Relaxed structures: amorphous SiO2/HfO2 with an oxide layer of 75% B and 25% Sr

Each slab has the added oxide between SiO2 below and HfO2 above. Learned potentials melted, quenched and relaxed it. DFT then relaxed only its middle, for up to 12 steps.

A slab (B6Hf24O107Si24Sr2), relaxed in r2SCAN:
163
Lattice="10.5 0 0 0 10.5 0 0 0 29" pbc="T T F"
O 7.549 8.555 5.332
O 9.002 6.321 5.513
O 10.416 8.448 5.469
O 5.518 10.246 5.676
O 6.22 2.295 5.864
Si 8.935 7.883 5.873
O 3.552 1.296 5.973
O 8.865 1.651 6.057
O 2.024 6.709 6.126
O 2.268 9.375 6.085
O 0.997 1.225 6.202
O 8.237 4.099 6.323
O 0.493 4.634 6.272
Si 5.123 1.172 6.354
Si 1.264 8.144 6.372
Si 6.49 9.203 6.411
Si 9.44 5.14 6.542
Si 2.34 0.419 6.608
Si 7.66 2.62 6.576
Si 10.136 1.412 7.027
Si 1.809 5.321 6.992
O 3.163 4.462 7.294
O 5.609 8.139 7.266
O 8.773 8.165 7.482
O 7.305 10.165 7.459
O 9.89 0.076 7.905
O 0.75 8.021 7.922
O 5.156 1.197 7.992
O 9.471 5.821 8.019
O 10.246 2.674 8.055
O 2.434 0.303 8.217
O 7.465 2.416 8.18
Si 8.641 9.618 8.184
O 1.423 5.681 8.545
O 5.323 3.706 8.692
Si 4.047 4.688 8.686
O 4.529 6.225 8.698
Si 0.167 6.698 8.718
Si 5.025 7.752 8.742
Si 6.013 2.256 8.889
O 3.753 8.69 9.159
Si 3.003 10.039 9.495
Si 10.394 2.656 9.682
O 6.188 7.95 9.834
O 8.379 9.47 9.755
O 3.268 4.408 10.079
O 1.326 2.113 10.243
O 10.291 7.164 10.201
O 3.718 0.793 10.319
O 10.199 4.141 10.286
O 6.226 1.83 10.408
O 9.289 1.729 10.457
O 1.78 9.997 10.623
Si 7.27 8.76 10.704
Si 2.235 1.042 11.025
O 6.506 9.918 11.537
O 8.099 7.74 11.637
Si 3.09 4.799 11.664
Si 9.633 7.217 11.684
Si 6.353 1.006 11.777
Si 10.465 4.407 11.884
Si 9.199 1.738 12.077
O 1.539 4.481 12.115
O 3.509 6.237 12.116
O 9.645 5.726 12.298
O 3.948 3.628 12.478
O 2.508 1.397 12.566
O 7.671 1.565 12.561
O 10.465 8.218 12.63
O 10.048 0.485 12.666
O 9.804 3.126 12.673
O 5.158 1.287 12.821
Si 3.831 2.179 13.132
B 0.274 0.378 13.806
O 5.875 7.976 13.88
B 0.427 8.365 13.904
Sr 3.512 7.593 13.976
O 0.698 9.675 14.334
B 6.97 8.151 14.447
O 0.658 1.409 14.551
O 3.819 2.172 14.739
O 0.843 7.385 14.701
O 0.249 4.76 15.04
O 8.11 8.373 14.986
Hf 0.012 2.981 15.71
Sr 6.204 2.144 15.792
B 3.39 2.891 15.94
O 8.568 3.033 16.009
O 3.133 9.523 16.023
O 2.138 2.459 16.337
Hf 0.258 6.259 16.344
Hf 1.727 0.464 16.383
O 4.254 3.67 16.526
O 3.189 7.263 16.471
O 7.256 0.189 16.867
B 3.429 8.565 16.943
O 10.405 0.737 16.994
O 6.183 7.971 16.995
Hf 7.989 8.83 17.085
O 10.049 8.085 17.192
O 1.91 5.559 17.402
O 9.183 5.702 17.431
B 3.12 6.208 17.396
O 0.111 3.572 17.602
O 6.559 3.744 17.644
O 4.981 0.948 17.824
Hf 8.486 3.826 17.841
O 4.152 5.998 18.215
O 3.82 8.749 18.238
O 2.116 0.384 18.32
Hf 6.99 0.762 18.808
Hf 5.699 7.516 18.842
O 7.816 7.577 18.834
O 8.58 2.036 18.862
Hf 5.011 4.044 18.915
O 8.577 9.922 18.865
Hf 10.293 0.587 19.032
O 3.142 3.407 19.009
Hf 1.361 4.059 19.106
Hf 3.941 0.161 19.165
Hf 9.787 7.556 19.217
O 0.5 5.916 19.632
O 5.807 9.537 19.613
O 0.681 2.288 19.733
O 5.841 2.292 19.733
O 6.015 5.686 19.691
O 0.438 9.212 19.662
O 4.508 0.578 21.306
O 9.758 0.577 21.297
O 4.503 4.081 21.308
O 9.755 4.085 21.298
O 4.504 7.578 21.307
O 9.755 7.577 21.297
O 1.785 0.574 21.496
O 7.032 0.576 21.498
O 1.782 4.073 21.499
O 7.029 4.077 21.503
O 1.783 7.573 21.502
O 7.031 7.576 21.503
Hf 0.673 2.322 21.781
Hf 5.92 2.325 21.791
Hf 0.669 5.823 21.785
Hf 5.918 5.827 21.793
Hf 0.672 9.322 21.782
Hf 5.921 9.326 21.791
Hf 3.255 0.572 22.889
Hf 8.509 0.574 22.883
Hf 3.253 4.072 22.892
Hf 8.507 4.076 22.885
Hf 3.254 7.572 22.892
Hf 8.508 7.574 22.886
O 2.108 2.321 23.313
O 4.551 2.326 23.263
O 7.363 2.325 23.313
O 9.802 2.328 23.251
O 2.107 5.821 23.314
O 4.548 5.827 23.266
O 7.361 5.826 23.316
O 9.801 5.828 23.259
O 2.108 9.324 23.313
O 4.55 9.325 23.262
O 7.362 9.327 23.314
O 9.803 9.325 23.254

A slab (B6Hf24O107Si24Sr2), relaxed in r2SCAN:
163
Lattice="10.5 0 0 0 10.5 0 0 0 29" pbc="T T F"
O 5.884 4.93 5.391
O 6.747 2.186 5.477
O 7.482 9.965 5.543
O 4.007 6.961 5.675
O 6.456 7.503 5.688
O 4.28 2.982 5.84
O 2.08 8.963 5.883
O 2.395 1.121 5.959
Si 5.82 3.424 6.046
O 1.711 3.65 6.043
O 1.597 6.34 6.012
Si 5.43 6.338 6.118
Si 7.099 0.85 6.343
Si 2.645 7.499 6.364
O 8.898 7.745 6.401
Si 7.484 8.54 6.355
Si 2.865 2.581 6.48
O 9.919 5.189 6.462
Si 1.023 4.974 6.654
Si 1.762 10.338 6.713
O 0.201 0.15 7.043
O 5.765 0.5 7.243
Si 9.241 6.435 7.291
O 8.332 1.097 7.363
O 6.34 3.605 7.587
O 5.428 6.012 7.733
O 7.07 8.876 7.903
O 7.943 5.783 7.983
O 2.886 7.628 7.969
O 3.097 2.569 8.079
Si 9.657 0.679 8.173
O 2.472 10.2 8.157
O 1.308 4.886 8.256
Si 6.574 5.019 8.37
O 10.321 6.966 8.413
Si 6.027 9.979 8.493
Si 3.154 8.936 8.891
O 10.076 2.051 8.968
O 4.735 9.194 9.021
Si 0.463 5.77 9.304
O 9.532 10.04 9.326
O 6.726 0.291 9.665
Si 3.061 2.604 9.699
O 9.95 4.58 9.772
O 6.54 4.728 9.941
Si 10.496 3.08 10.124
O 3.771 1.231 10.262
O 1.561 2.718 10.295
O 2.492 8.809 10.333
O 3.75 3.831 10.542
O 1.145 6.425 10.576
Si 9.616 9.739 10.926
O 7.177 2.401 11.108
Si 7.001 0.794 11.159
O 9.667 8.132 11.197
Si 6.817 3.973 11.351
O 0.565 10.306 11.507
O 8.367 0.03 11.633
O 10.021 3.043 11.683
Si 1.907 9.351 11.735
Si 4.107 0.862 11.832
Si 0.308 7.116 11.816
O 5.657 0.447 12.017
O 8.02 4.674 12.129
Si 3.987 3.792 12.188
O 5.545 4.129 12.322
O 3.051 10.272 12.397
O 3.714 2.222 12.634
O 10.24 5.828 12.594
O 1.425 8.043 12.553
Si 9.5 4.331 12.657
O 2.994 4.61 13.162
Sr 1.169 2.084 13.452
O 9.836 3.811 14.092
O 9.62 8.164 14.25
B 3.168 4.822 14.605
O 5.609 5.511 14.896
B 8.873 8.922 14.915
O 5.602 7.832 14.976
O 1.416 0.296 15.135
O 4.076 3.89 15.19
O 2.443 5.723 15.246
B 6.322 6.661 15.157
Sr 10.328 5.939 15.315
O 8.116 9.789 15.467
O 7.595 6.565 15.579
O 3.793 9.298 15.567
B 5.24 4.468 15.697
O 1.425 2.625 15.77
B 4.537 8.187 15.765
B 1.182 1.306 15.984
O 5.934 4.11 16.852
O 4.231 7.42 16.907
Hf 2.562 9.905 17.019
O 9.241 8.076 17.224
O 1.003 0.919 17.308
O 3.51 1.274 17.254
O 8.894 1.303 17.288
O 8.678 4.697 17.349
O 1.491 8.147 17.273
O 6.397 1.156 17.377
O 0.979 4.861 17.357
O 3.519 4.613 17.517
O 6.632 8.275 17.503
Hf 7.735 10.025 17.541
Hf 2.428 2.975 17.646
Hf 2.499 6.342 17.62
Hf 7.882 6.637 17.641
Hf 7.697 2.884 17.69
O 3.922 9.679 18.553
Hf 4.954 1.051 18.771
Hf 5.138 8.073 18.835
Hf 0.014 8.225 18.824
Hf 10.236 1.124 18.899
Hf 4.998 4.59 18.887
Hf 10.197 4.705 18.89
O 9.125 9.9 19.011
O 6.46 6.245 19.14
O 3.941 2.837 19.154
O 1.172 2.89 19.224
O 9.138 2.926 19.152
O 3.907 6.431 19.159
O 9.231 6.482 19.165
O 6.478 3.038 19.273
O 1.243 6.466 19.3
O 1.164 9.934 19.307
O 6.369 9.958 19.321
O 0.05 1.172 20.956
O 5.301 1.169 20.958
O 0.046 4.659 20.966
O 5.297 4.659 20.96
O 0.048 8.158 20.955
O 5.299 8.159 20.953
O 2.575 1.162 21.146
O 2.571 8.156 21.144
O 7.825 1.165 21.154
O 2.571 4.658 21.16
O 7.822 4.662 21.163
O 7.822 8.163 21.151
Hf 1.455 2.909 21.445
Hf 6.706 2.913 21.448
Hf 1.454 6.406 21.445
Hf 6.707 6.411 21.442
Hf 1.459 9.909 21.433
Hf 6.709 9.914 21.441
Hf 4.04 1.159 22.537
Hf 9.294 1.163 22.54
Hf 4.042 4.657 22.542
Hf 9.29 4.661 22.549
Hf 4.039 8.156 22.532
Hf 9.291 8.162 22.538
O 0.082 2.909 22.919
O 5.33 2.911 22.917
O 0.081 6.414 22.916
O 5.33 6.41 22.909
O 0.082 9.914 22.9
O 5.33 9.91 22.904
O 2.891 2.905 22.971
O 8.143 2.912 22.976
O 2.892 6.412 22.968
O 8.141 6.417 22.97
O 2.892 9.907 22.958
O 8.143 9.912 22.969

A slab (B6Hf24O107Si24Sr2), relaxed in r2SCAN:
163
Lattice="10.5 0 0 0 10.5 0 0 0 29" pbc="T T F"
O 0.84 8.941 5.285
O 9.098 7.178 5.528
O 3.725 9.862 5.549
O 5.346 7.885 5.604
O 6.382 10.398 5.739
O 8.989 4.465 5.79
O 1.665 0.791 5.852
O 8.192 1.866 5.945
O 2.261 3.598 6.017
O 4.191 5.452 5.981
O 6.791 5.821 6.005
Si 2.143 9.735 5.99
Si 9.937 8.491 6.064
Si 5.168 9.394 6.172
O 8.937 9.77 6.154
Si 8.383 5.905 6.274
Si 5.375 6.476 6.403
Si 7.77 0.373 6.453
Si 1.586 2.216 6.614
Si 9.028 3.075 6.642
O 0.037 2.566 6.82
Si 2.922 4.879 6.808
O 1.899 6.135 7.047
O 2.336 8.826 7.351
O 10.449 7.977 7.519
Si 1.474 7.513 7.827
O 5.347 9.317 7.801
O 8.534 5.994 7.9
O 7.542 0.557 8.049
O 2.355 1.893 8.001
O 5.153 6.781 8
O 8.458 3.424 8.14
O 3.437 4.273 8.239
Si 5.214 8.133 8.915
Si 8.52 4.809 9.01
Si 2.932 2.97 9.054
O 1.551 7.197 9.402
Si 7.411 0.682 9.664
O 4.223 2.25 9.7
O 3.892 8.306 9.774
O 9.862 4.935 9.881
O 7.255 4.934 10.018
O 6.437 8.047 10.013
O 5.886 0.209 10.061
O 1.811 3.321 10.135
O 8.599 10.365 10.376
O 7.422 2.115 10.518
O 0.298 9.123 10.607
Si 4.631 1.06 10.679
O 0.199 1.37 10.923
Si 1.116 7.758 10.852
O 3.464 0.021 11.062
Si 3.66 8.928 11.243
Si 10.015 10.426 11.193
Si 1.145 2.61 11.466
Si 10.1 5.181 11.467
Si 7.189 5.158 11.624
Si 6.317 7.908 11.64
O 0.433 6.548 11.67
O 2.382 8.154 11.802
O 5.203 1.775 12.029
Si 6.755 2.291 11.991
O 6.153 6.331 11.979
O 0.22 3.836 12.082
O 8.667 5.488 12.173
O 4.968 8.656 12.162
O 6.667 3.839 12.395
O 2.262 2.185 12.472
O 7.577 8.482 12.466
O 9.864 10.19 12.778
O 7.486 1.422 13.144
B 10.487 9.426 13.77
Si 8.016 8.596 14.037
B 6.932 0.624 14.096
Sr 3.623 2.575 14.174
O 1.223 9.528 14.184
O 9.602 8.447 14.328
O 5.677 0.931 14.61
O 7.578 10.065 14.613
O 7.173 7.55 14.933
O 1.407 3.064 15.411
O 2.372 5.752 15.376
B 4.908 0.122 15.454
O 4.886 9.286 15.471
B 3.746 5.661 15.62
O 4.434 6.819 15.653
Sr 2.42 8.398 15.695
O 4.314 4.426 15.927
O 10.498 1.171 16.208
O 4.059 0.863 16.257
B 0.831 2.196 16.277
Hf 6.026 7.813 16.474
Hf 1.26 4.714 16.69
O 9.771 4.549 16.874
O 1.145 2.644 17.642
O 7.828 7.216 17.556
O 0.698 6.554 17.702
O 6.087 2.63 17.786
O 5.899 9.697 17.848
O 8.676 9.683 17.831
B 9.057 4.008 17.861
Hf 4.817 4.319 17.93
O 5.623 6.161 17.863
O 0.692 9.492 17.899
O 8.92 2.631 18.018
Hf 9.895 0.743 18.114
O 2.815 5.022 18.081
Hf 4.788 0.974 18.166
Hf 9.657 7.934 18.189
O 3.818 2.797 18.86
O 8.324 4.63 18.872
O 3.022 7.867 19.046
O 3.096 0.493 19.072
Hf 7.046 6.347 19.339
Hf 7.332 2.642 19.405
Hf 1.85 6.284 19.386
Hf 7.229 9.603 19.411
Hf 1.961 2.578 19.466
Hf 1.953 9.449 19.453
O 8.379 0.878 19.611
O 0.65 0.948 19.817
O 5.93 4.427 19.831
O 8.508 7.901 19.811
O 5.917 0.938 19.89
O 0.979 4.349 19.893
O 0.56 7.849 19.934
O 5.96 7.954 19.952
O 7.099 2.66 21.542
O 7.103 6.146 21.542
O 1.853 6.155 21.549
O 7.097 9.648 21.541
O 1.851 2.649 21.551
O 1.849 9.651 21.55
O 4.573 2.653 21.737
O 9.825 2.653 21.736
O 4.576 6.152 21.735
O 9.828 6.154 21.741
O 4.572 9.653 21.738
O 9.823 9.653 21.736
Hf 0.442 0.903 22.032
Hf 5.689 0.903 22.025
Hf 0.445 4.403 22.033
Hf 5.696 4.402 22.028
Hf 0.444 7.904 22.034
Hf 5.692 7.903 22.024
Hf 3.111 2.651 23.133
Hf 8.358 2.652 23.126
Hf 8.357 6.15 23.128
Hf 3.113 6.151 23.131
Hf 3.107 9.651 23.133
Hf 8.356 9.651 23.125
O 1.816 0.901 23.504
O 7.066 0.904 23.49
O 1.822 4.404 23.503
O 7.069 4.404 23.503
O 1.819 7.904 23.506
O 7.067 7.9 23.494
O 4.259 0.902 23.557
O 9.506 0.902 23.554
O 4.263 4.402 23.555
O 9.51 4.4 23.556
O 4.261 7.901 23.554
O 9.508 7.904 23.558

A slab (B6Hf24O107Si24Sr2), relaxed in r2SCAN:
163
Lattice="10.5 0 0 0 10.5 0 0 0 29" pbc="T T F"
O 9.739 0.756 5.331
O 1.187 9.284 5.461
O 8.251 6.157 5.743
O 9.006 8.667 5.659
O 8.738 3.546 5.758
Si 10.173 9.781 5.917
O 2.245 6.961 6.118
O 3.973 8.956 6.06
O 6.047 0.08 6.176
Si 9.345 2.083 6.242
O 5.645 2.652 6.268
O 3.972 4.904 6.267
O 6.487 8.022 6.329
Si 2.411 8.58 6.333
Si 8.047 7.609 6.456
Si 8.325 4.835 6.68
Si 5.438 9.182 6.736
O 3.032 2.526 6.786
O 0.265 2.458 6.908
Si 4.377 3.445 6.899
Si 6.451 1.424 6.98
Si 2.793 5.747 7.046
O 8.058 1.578 7.102
Si 1.647 2.975 7.54
O 1.712 4.614 7.518
O 6.914 4.845 7.527
O 10.213 9.863 7.538
O 9.506 5.06 7.792
O 2.159 9.079 7.869
O 8.411 7.379 8.065
O 3.34 6.514 8.359
O 5.422 9.258 8.379
O 5.941 1.275 8.513
O 4.755 3.789 8.46
O 0.404 7.352 8.462
Si 0.667 8.96 8.482
Si 9.608 6.411 8.691
Si 6.05 4.673 8.908
O 1.731 2.239 8.97
Si 5.748 10.453 9.424
O 5.4 5.904 9.742
O 7.057 3.893 9.887
Si 3.911 6.586 9.86
O 0.625 9.512 9.977
O 9.518 5.948 10.235
O 4.15 8.069 10.348
O 7.091 10.243 10.337
Si 1.57 2.583 10.545
O 4.613 0.073 10.553
O 0.268 3.57 10.611
O 2.763 6.019 10.897
O 2.992 3.088 11.195
O 1.139 1.249 11.328
Si 9.916 4.771 11.3
Si 1.191 10.148 11.335
Si 4.147 9.241 11.447
Si 7.034 3.611 11.472
Si 7.462 0.487 11.723
O 7.086 2.029 11.747
O 9.063 0.303 11.845
O 2.631 9.694 11.78
O 5.533 4.042 12.01
O 8.478 4.279 11.972
O 0.544 5.374 12.32
Si 4 3.509 12.44
Si 2.118 5.834 12.385
O 0.344 9.52 12.577
O 4.795 8.965 12.828
B 9.616 9.985 12.761
O 3.174 4.8 13.098
O 6.902 10.309 13.105
O 2.099 7.072 13.409
O 4.142 2.546 13.686
O 8.982 9.592 13.935
B 7.571 9.499 13.957
Sr 3.774 0.227 14.19
O 7.126 8.557 14.811
O 1.388 0.443 14.965
Si 1.838 7.395 14.98
O 0.405 8.037 15.249
O 2.958 8.577 15.296
Sr 4.049 4.398 15.547
B 6.029 8.136 15.512
Hf 0.013 9.969 15.653
O 5.117 9.114 15.906
O 2.273 6.199 15.995
O 5.833 6.863 15.962
O 8.849 0.764 16.067
O 6.38 1.05 16.096
B 3.89 8.58 16.272
B 7.557 0.552 16.485
O 4.67 3.032 17.518
O 3.63 8.213 17.543
O 0.216 10.18 17.683
O 7.513 10.39 17.764
O 0.533 2.413 17.864
O 7.718 5.193 17.879
O 4.18 5.575 17.899
O 0.566 7.638 17.943
O 7.783 7.718 17.855
O 7.694 2.417 17.992
O 0.572 5.177 17.983
Hf 6.123 6.462 17.993
Hf 5.827 1.491 18.117
Hf 2.247 6.474 18.132
Hf 9.46 1.343 18.219
O 3.854 0.568 18.324
Hf 9.402 6.48 18.339
B 2.865 1.158 19.108
Hf 0.692 3.707 19.342
Hf 4.269 4.003 19.295
O 5.734 8.001 19.298
O 2.68 2.476 19.392
Hf 7.67 3.823 19.443
Hf 0.546 9.081 19.369
Hf 7.597 9.124 19.363
Hf 4.088 9.181 19.395
O 5.864 2.737 19.746
O 2.407 8.001 19.652
O 2.211 0.137 19.822
O 9.42 2.728 19.781
O 2.417 5.1 19.769
O 5.94 5.278 19.788
O 9.352 7.963 19.758
O 5.885 10.476 19.795
O 9.324 10.497 19.825
O 9.336 5.241 19.901
O 0.598 4.087 21.513
O 4.123 4.088 21.515
O 7.611 4.085 21.518
O 0.613 9.338 21.511
O 4.133 9.339 21.508
O 7.622 9.336 21.513
O 0.613 1.365 21.704
O 4.118 1.367 21.702
O 7.616 1.367 21.711
O 0.615 6.613 21.711
O 4.12 6.614 21.712
O 7.616 6.616 21.717
Hf 2.367 0.256 21.988
Hf 5.869 0.252 21.992
Hf 9.364 0.251 21.994
Hf 2.365 5.507 21.995
Hf 5.868 5.501 22.004
Hf 9.362 5.5 22.002
Hf 0.61 2.838 23.096
Hf 4.115 2.837 23.096
Hf 7.613 2.838 23.104
Hf 0.619 8.09 23.097
Hf 4.123 8.092 23.096
Hf 7.621 8.092 23.103
O 2.364 1.697 23.514
O 5.86 1.692 23.519
O 9.365 1.692 23.521
O 2.357 4.137 23.463
O 5.862 4.135 23.481
O 9.356 4.135 23.479
O 5.868 6.946 23.528
O 9.372 6.945 23.525
O 2.369 6.95 23.52
O 2.374 9.39 23.46
O 5.873 9.388 23.471
O 9.369 9.387 23.474

A slab (B6Hf24O107Si24Sr2), relaxed in r2SCAN:
163
Lattice="10.5 0 0 0 10.5 0 0 0 29" pbc="T T F"
O 0.157 7.94 5.418
O 8.508 2.124 5.451
O 2.84 7.321 5.501
O 8 7.351 5.462
O 0.565 1.267 5.606
O 2.162 9.77 5.615
O 5.884 2.443 5.691
O 5.411 6.386 5.666
O 3.276 1.653 5.822
O 7.429 4.682 5.819
O 9.048 9.944 5.817
Si 1.643 8.293 5.998
Si 9.534 1 6.084
Si 7.337 3.072 6.125
Si 6.974 6.236 6.138
Si 9.2 8.319 6.068
Si 1.981 0.748 6.231
Si 3.934 6.487 6.36
Si 4.66 1.943 6.64
O 3.195 5.057 6.585
O 4.979 0.571 7.456
O 1.437 8.235 7.595
O 9.583 1.3 7.687
O 7.467 2.858 7.732
O 4.41 3.12 7.729
O 7.012 6.582 7.739
O 9.196 7.953 7.671
O 4.149 7.168 7.802
O 1.915 0.639 7.876
Si 3.121 4.091 7.873
O 1.792 3.168 8.005
O 7.395 0.229 8.303
Si 8.22 1.629 8.491
Si 5.835 0.018 8.709
Si 8.152 7.243 8.699
O 5.588 8.939 8.943
Si 1.863 1.843 8.968
Si 4.305 8.011 9.166
Si 1.582 8.145 9.168
O 3.397 4.748 9.319
O 8.957 5.985 9.323
O 2.988 8.929 9.49
O 1.785 6.646 9.718
O 3.19 2.026 9.932
O 8.055 8.373 9.882
O 0.267 8.677 9.881
O 0.654 1.381 9.961
O 8.144 2.182 10.036
O 5.449 0.693 10.103
Si 3.042 5.877 10.406
O 4.334 6.943 10.412
Si 4.588 1.883 10.753
Si 9.43 8.53 10.79
O 5.699 3.083 10.888
Si 9.167 5.624 10.887
Si 7.334 3.131 11.133
O 7.855 4.673 11.198
O 10.495 4.809 11.209
Si 0.226 0.71 11.397
O 9.602 9.992 11.508
O 9.331 7.117 11.629
O 2.731 5.444 11.907
O 1.648 0.326 12.13
O 10.073 1.923 12.189
O 4.16 1.4 12.26
O 7.593 2.53 12.643
Si 2.646 1.36 12.909
Hf 0.984 4.428 12.878
O 2.111 2.85 12.957
Si 9.096 2.38 13.407
Sr 3.769 7 13.686
O 9.796 3.779 13.82
O 0.298 7.67 14.161
O 1.517 5.651 14.344
O 4.727 9.473 14.408
O 2.831 0.886 14.455
Sr 6.16 1.072 14.544
O 8.816 1.262 14.494
O 5.716 6.1 14.711
B 0.821 8.847 14.659
O 2.247 8.809 14.682
B 0.822 6.658 14.972
O 0.122 9.872 15.097
Si 3.381 9.921 15.11
B 6.665 6.353 15.485
O 4.225 2.692 16.24
O 7.63 6.594 16.261
O 0.79 6.815 16.291
Hf 9.393 0.332 16.393
O 7.442 0.995 16.501
O 0.285 1.894 16.484
O 3.368 10.42 16.631
Hf 2.479 1.733 16.761
B 4.727 3.598 17.139
B 0.145 3.089 17.227
O 1.41 3.611 17.423
O 6.064 3.639 17.56
O 9.261 8.944 17.557
O 9.457 3.576 17.696
O 3.973 4.507 17.804
O 6.2 8.518 17.854
O 0.965 9.918 17.943
Hf 7.87 7.551 18.14
Hf 0.821 7.716 18.058
O 2.868 7.949 18.146
Hf 7.389 2.122 18.185
O 9.061 1.01 18.387
O 2.752 1.664 18.66
O 9.766 6.49 18.693
B 3.196 6.843 18.867
O 6.069 1.005 18.997
O 2.055 6.026 19.029
O 7.351 5.866 19.185
Hf 2.361 4.046 19.286
Hf 5.574 4.873 19.417
O 4.396 6.48 19.432
Hf 5.868 9.644 19.436
Hf 9.251 4.717 19.47
Hf 2.248 10.323 19.496
Hf 9.756 10.072 19.559
O 7.634 3.406 19.859
O 7.782 8.832 19.91
O 0.506 3.734 19.965
O 0.662 8.577 19.985
O 4.032 9.305 19.984
O 4.175 3.527 20.062
O 0.662 0.748 20.204
O 2.373 4.689 21.621
O 5.87 4.695 21.618
O 9.372 4.689 21.616
O 2.374 9.937 21.62
O 5.871 9.944 21.616
O 9.368 9.94 21.617
O 2.371 2.16 21.812
O 5.871 2.167 21.811
O 9.372 2.163 21.812
O 2.371 7.41 21.814
O 5.871 7.417 21.817
O 9.371 7.412 21.807
Hf 0.622 3.277 22.102
Hf 4.12 3.28 22.102
Hf 7.622 3.281 22.099
Hf 0.622 8.526 22.099
Hf 4.12 8.529 22.104
Hf 7.622 8.531 22.1
Hf 2.371 0.69 23.204
Hf 5.871 0.694 23.201
Hf 9.37 0.692 23.202
Hf 2.37 5.94 23.206
Hf 5.87 5.944 23.205
Hf 9.371 5.943 23.199
O 0.621 1.838 23.631
O 4.12 1.84 23.628
O 7.62 1.841 23.626
O 0.621 4.647 23.573
O 4.122 4.648 23.577
O 7.622 4.649 23.573
O 0.618 7.089 23.628
O 4.119 7.09 23.632
O 7.624 7.091 23.627
O 0.62 9.896 23.571
O 4.122 9.898 23.577
O 7.621 9.899 23.575

A slab (B6Hf24O107Si24Sr2), relaxed in r2SCAN:
163
Lattice="10.5 0 0 0 10.5 0 0 0 29" pbc="T T F"
O 2.934 7.616 5.184
O 2.021 5.082 5.337
O 2.283 10.496 5.552
O 10.009 3.853 5.703
O 4.697 5.555 5.742
Si 3.159 6.142 5.868
O 1.854 2.555 5.957
O 7.084 4.106 5.958
Si 1.091 3.98 6.136
Si 2.674 8.983 6.066
O 6.705 0.15 6.316
Si 2.622 1.268 6.536
O 4.266 1.364 6.523
Si 8.585 3.684 6.549
O 9.384 10.019 6.512
Si 6.032 5.204 6.632
O 4.204 9.258 6.643
Si 5.177 0.056 6.923
O 8.49 2.088 6.893
O 6.965 6.523 6.885
O 1.292 8.655 6.897
Si 8.154 0.487 7.043
O 9.471 7.399 7.116
Si 10.236 8.835 7.308
O 2.877 6.383 7.455
O 1.141 4.42 7.702
O 8.774 4.814 7.729
Si 8.352 6.4 7.748
O 2.164 1.002 8.095
O 5.543 4.683 8.105
Si 2.068 5.465 8.518
O 5.476 10.496 8.485
O 8.065 0.122 8.622
O 10.206 9.215 8.889
O 7.985 6.767 9.25
O 3.203 4.588 9.316
Si 4.814 4.689 9.542
O 1.315 6.401 9.603
Si 2.376 0.812 9.658
Si 9.012 9.993 9.779
Si 5.214 0.161 10.053
O 3.88 1.094 10.169
O 5.448 3.393 10.237
O 2.102 9.802 10.206
O 1.299 1.827 10.299
O 5.108 5.942 10.52
O 6.491 0.984 10.571
Si 8.363 7.223 10.74
O 8.407 8.837 10.716
O 9.28 0.653 10.923
O 5.124 9.327 10.969
Si 6.282 2.453 11.224
O 9.726 6.493 11.173
Si 0.821 6.574 11.154
O 7.835 2.889 11.458
O 7.262 6.801 11.791
O 1.139 8.044 11.819
Si 1.895 9.482 11.785
Si 1.126 1.912 11.904
O 1.395 5.335 12.014
Si 5.794 6.173 12
Si 8.813 1.747 12.053
O 2.147 3.062 12.346
O 1.248 0.357 12.435
O 10.211 2.478 12.472
B 2.319 4.432 12.493
Si 4.75 8.925 12.507
O 5.446 2.137 12.565
O 4.94 7.351 12.741
O 3.191 9.279 12.706
O 5.969 4.884 12.911
O 3.403 4.804 13.175
O 8.206 1.308 13.51
O 5.578 9.746 13.628
Hf 4.827 3.485 13.812
O 3.529 1.931 14.386
O 9.877 6.203 14.734
O 6.655 3.106 14.915
Si 7.502 1.671 14.952
B 2.428 2.25 15.019
B 5.784 9.922 14.959
O 1.926 3.595 15.117
O 7.995 7.691 15.116
Sr 10.037 3.862 15.189
B 8.708 6.53 15.274
O 6.573 0.438 15.393
B 2.865 4.491 15.625
O 1.632 1.372 15.724
Sr 1.05 7.679 15.726
O 4.122 3.943 15.887
O 2.576 5.771 15.946
O 5.321 9.058 15.95
O 8.6 1.995 16.104
O 8.125 5.624 16.263
O 2.416 9.649 16.297
O 5.441 5.909 16.376
B 2.31 0.465 16.496
Hf 6.56 7.484 16.481
Hf 6.292 4.058 16.791
O 5.601 2.303 17.313
O 3.1 0.87 17.607
Hf 3.645 5.911 17.749
O 10.406 7.01 17.803
O 2.502 7.649 17.811
O 0.104 1.122 17.946
O 2.532 4.082 17.938
O 10.218 4.076 17.899
Hf 3.819 9.299 17.918
O 7.715 3.88 18.123
O 4.958 7.576 18.104
Hf 8.974 2.197 18.182
O 7.559 7.457 18.214
Hf 3.959 2.645 18.276
Hf 8.94 5.706 18.346
O 5.082 4.581 18.635
O 5.677 9.959 18.965
Hf 1.136 4.146 19.439
Hf 1.127 7.511 19.381
O 7.914 1.118 19.483
O 0.503 9.33 19.466
Hf 6.179 8.085 19.639
Hf 0.778 0.741 19.742
O 2.617 5.871 19.668
O 2.284 2.384 19.79
O 3.268 9.186 19.808
O 4.89 2.297 20.014
O 10.375 5.822 20.014
O 10.129 2.572 20.052
O 7.824 5.437 20.059
Hf 6.215 0.833 20.611
Hf 6.088 4.472 20.595
O 5.252 6.531 20.742
O 7.686 7.839 21.059
O 7.057 2.889 21.283
O 2.106 0.481 21.369
O 5.633 9.173 21.37
O 10.117 0.456 21.492
O 1.741 4.337 21.494
O 1.96 7.597 21.509
Hf 3.318 2.345 21.631
Hf 8.956 6.025 21.748
O 10.003 7.815 21.746
Hf 8.923 2.202 21.783
O 4.366 4.163 21.783
Hf 3.26 5.958 21.808
Hf 3.549 9.382 21.817
O 9.612 4.121 21.988
O 4.544 0.806 22.055
O 7.616 0.618 22.151
Hf 8.619 9.325 22.154
O 7.047 5.538 22.528
Hf 6.174 7.402 22.607
O 4.178 7.548 22.869
Hf 0.924 0.555 23.081
Hf 0.749 4.17 23.188
Hf 0.863 7.708 23.207
O 2.137 2.387 23.294
O 2.218 9.433 23.447
O 10.133 2.205 23.475
O 2.129 5.812 23.517
O 10.153 5.996 23.528
O 7.449 8.528 23.559
O 10.191 9.465 23.632
